Relaxed surfaces of La5MgIn3 (P63/mcm)

Miller indices refer to the conventional cell with roughly a = 9.8 Å, c = 7.0 Å. A slab's termination, or an adsorbate's site, needn't be the most stable one. Unless it was free, the lattice is the bulk crystal's, which may come from another functional.

A (10-10) slab (6 In, 10 La and 2 Mg atoms), relaxed in RPBE:
18
Lattice="7.0203 0 0 0 9.9377 0 0 0 21.7756" pbc="T T F"
In 1.755 3.065 7.874
In 5.265 6.873 7.874
La 5.265 3.608 8.163
La 1.755 6.329 8.163
La 0 0 8.307
La 3.51 0 8.307
In 5.265 1.538 10.888
La 1.755 1.918 10.888
Mg 0 4.969 10.888
Mg 3.51 4.969 10.888
La 5.265 8.019 10.888
In 1.755 8.399 10.888
La 0 0 13.469
La 3.51 0 13.469
La 5.265 3.608 13.613
La 1.755 6.329 13.613
In 1.755 3.065 13.902
In 5.265 6.873 13.902

A (10-10) slab with H added as an adsorbate (1 H, 6 In, 10 La and 2 Mg atoms), relaxed in RPBE with the first 12 atoms held:
19
Lattice="7.0203 0 0 0 9.9377 0 0 0 21.7756" pbc="T T F"
In 1.755 3.065 6.624
In 5.265 6.873 6.624
La 5.265 3.608 6.913
La 1.755 6.329 6.913
La 0 0 7.057
La 3.51 0 7.057
In 5.265 1.538 9.638
La 1.755 1.918 9.638
Mg 0 4.969 9.638
Mg 3.51 4.969 9.638
La 5.265 8.019 9.638
In 1.755 8.399 9.638
La 0.088 9.849 12.29
La 3.425 9.856 12.289
La 5.264 3.555 12.356
La 1.756 6.354 12.39
In 5.267 6.792 12.575
In 1.757 3.036 12.652
H 1.76 8.512 13.44

A (10-10) slab with H added as an adsorbate (1 H, 6 In, 10 La and 2 Mg atoms), relaxed in RPBE with the first 12 atoms held:
19
Lattice="7.0203 0 0 0 9.9377 0 0 0 21.7756" pbc="T T F"
In 1.755 3.065 6.624
In 5.265 6.873 6.624
La 5.265 3.608 6.913
La 1.755 6.329 6.913
La 0 0 7.057
La 3.51 0 7.057
In 5.265 1.538 9.638
La 1.755 1.918 9.638
Mg 0 4.969 9.638
Mg 3.51 4.969 9.638
La 5.265 8.019 9.638
In 1.755 8.399 9.638
La 0.019 0.064 12.144
La 5.33 3.674 12.339
La 3.523 9.933 12.333
La 1.612 6.311 12.374
In 1.845 3.076 12.654
In 5.181 6.966 12.71
H 6.547 5.49 13.324

A (10-10) slab with OH added as an adsorbate (1 H, 6 In, 10 La, 2 Mg and 1 O atoms), relaxed in RPBE with the first 12 atoms held:
20
Lattice="7.0203 0 0 0 9.9377 0 0 0 21.7756" pbc="T T F"
In 1.755 3.065 6.624
In 5.265 6.873 6.624
La 5.265 3.608 6.913
La 1.755 6.329 6.913
La 0 0 7.057
La 3.51 0 7.057
In 5.265 1.538 9.638
La 1.755 1.918 9.638
Mg 0 4.969 9.638
Mg 3.51 4.969 9.638
La 5.265 8.019 9.638
In 1.755 8.399 9.638
La 0.047 9.898 12.294
La 3.468 9.901 12.29
La 5.266 3.558 12.363
La 1.755 6.406 12.411
In 5.265 6.782 12.543
In 1.755 3.081 12.623
O 1.761 8.557 13.698
H 1.761 8.561 14.67
